Relaxed surfaces of AgSeCs (P4/nmm)

Miller indices refer to the conventional cell with roughly a = 4.7 Å, c = 8.3 Å. A slab's termination, or an adsorbate's site, needn't be the most stable one. Unless it was free, the lattice is the bulk crystal's, which may come from another functional.

A (001) slab (4 Ag, 4 Cs and 4 Se atoms), relaxed in r2SCAN+rVV10:
12
Lattice="4.6748 0 0 0 4.6748 0 0 0 30.1711" pbc="T T F"
Cs 3.506 3.506 8.195
Se 1.169 1.169 9.475
Ag 3.506 1.169 10.999
Ag 1.169 3.506 10.999
Se 3.506 3.506 12.528
Cs 1.169 1.169 13.815
Cs 3.506 3.506 16.356
Se 1.169 1.169 17.643
Ag 3.506 1.169 19.172
Ag 1.169 3.506 19.172
Se 3.506 3.506 20.696
Cs 1.169 1.169 21.976

A (110) slab (20 Ag, 20 Cs and 20 Se atoms), relaxed in r2SCAN+rVV10 with the first 32 atoms held:
60
Lattice="8.1662 0 0 0 13.2223 0 0 0 32.9079" pbc="T T F"
Se 1.523 0 13.148
Cs 5.354 0 13.148
Cs 2.812 3.306 13.148
Se 6.643 3.306 13.148
Se 1.523 6.611 13.148
Cs 5.354 6.611 13.148
Cs 2.812 9.917 13.148
Se 6.643 9.917 13.148
Ag 0 1.653 14.801
Ag 0 4.958 14.801
Ag 0 8.264 14.801
Ag 0 11.57 14.801
Cs 2.812 0 16.454
Se 6.643 0 16.454
Se 1.523 3.306 16.454
Cs 5.354 3.306 16.454
Cs 2.812 6.611 16.454
Se 6.643 6.611 16.454
Se 1.523 9.917 16.454
Cs 5.354 9.917 16.454
Ag 0 1.653 18.107
Ag 0 4.958 18.107
Ag 0 8.264 18.107
Ag 0 11.57 18.107
Se 1.523 0 19.76
Cs 5.354 0 19.76
Cs 2.812 3.306 19.76
Se 6.643 3.306 19.76
Se 1.523 6.611 19.76
Cs 5.354 6.611 19.76
Cs 2.812 9.917 19.76
Se 6.643 9.917 19.76
Se 1.962 3.308 8.625
Cs 6.562 9.919 8.625
Ag 0.105 1.757 9.048
Ag 0.104 4.857 9.048
Cs 2.889 6.845 9.552
Cs 2.89 12.991 9.555
Cs 5.219 3.306 9.707
Se 6.635 0.057 9.831
Se 6.635 6.557 9.834
Se 1.57 9.917 9.931
Ag 0.001 8.333 11.447
Ag 0.006 11.506 11.449
Ag 7.999 1.449 11.794
Ag 7.998 5.16 11.795
Ag 0.168 4.757 21.113
Ag 0.167 8.468 21.114
Ag 8.165 1.584 21.461
Ag 8.16 11.633 21.459
Se 6.596 -0.001 22.977
Se 1.531 3.36 23.074
Se 1.531 9.86 23.077
Cs 2.947 6.611 23.201
Cs 5.277 3.071 23.356
Cs 5.277 10.148 23.353
Ag 8.062 5.059 23.86
Ag 8.062 8.16 23.86
Se 6.204 6.609 24.283
Cs 1.604 13.22 24.283

A (211) slab (12 Ag, 12 Cs and 12 Se atoms), relaxed in r2SCAN+rVV10 with the first 14 atoms held:
36
Lattice="9.4096 0 0 4.645 9.3644 0 0 0 28.7889" pbc="T T F"
Se 0.742 1.382 12.241
Se 8.668 5.619 12.498
Ag 7.668 0.281 12.875
Cs 8.711 9.098 13.191
Cs 3.021 3.752 13.573
Ag 8.829 3.205 13.888
Se 12.474 7.232 14.266
Se 6.346 2.103 14.523
Ag 9.99 6.13 14.901
Cs 6.388 5.583 15.216
Cs 0.699 0.237 15.598
Ag 11.151 9.054 15.913
Se 10.151 3.716 16.291
Se 8.668 7.952 16.548
Se 5.639 7.975 8.023
Ag 4.173 6.109 8.672
Cs 9.366 6.499 8.752
Cs 2.758 1.341 9.159
Ag 12.961 8.821 9.18
Se 2.947 4.673 10.252
Se 10.862 9.135 10.496
Cs 6.523 3.18 10.897
Ag 10.072 3.798 11.3
Cs 5.481 7.269 11.651
Ag 11.269 6.777 11.837
Ag 7.55 2.558 16.952
Cs 3.929 2.066 17.138
Ag 8.748 5.537 17.489
Cs 12.296 6.155 17.892
Se 7.957 0.2 18.293
Se 6.462 4.661 18.536
Ag 5.858 0.513 19.609
Cs 6.651 7.994 19.63
Cs 9.453 2.835 20.037
Ag 5.237 3.226 20.117
Se 3.771 1.36 20.766
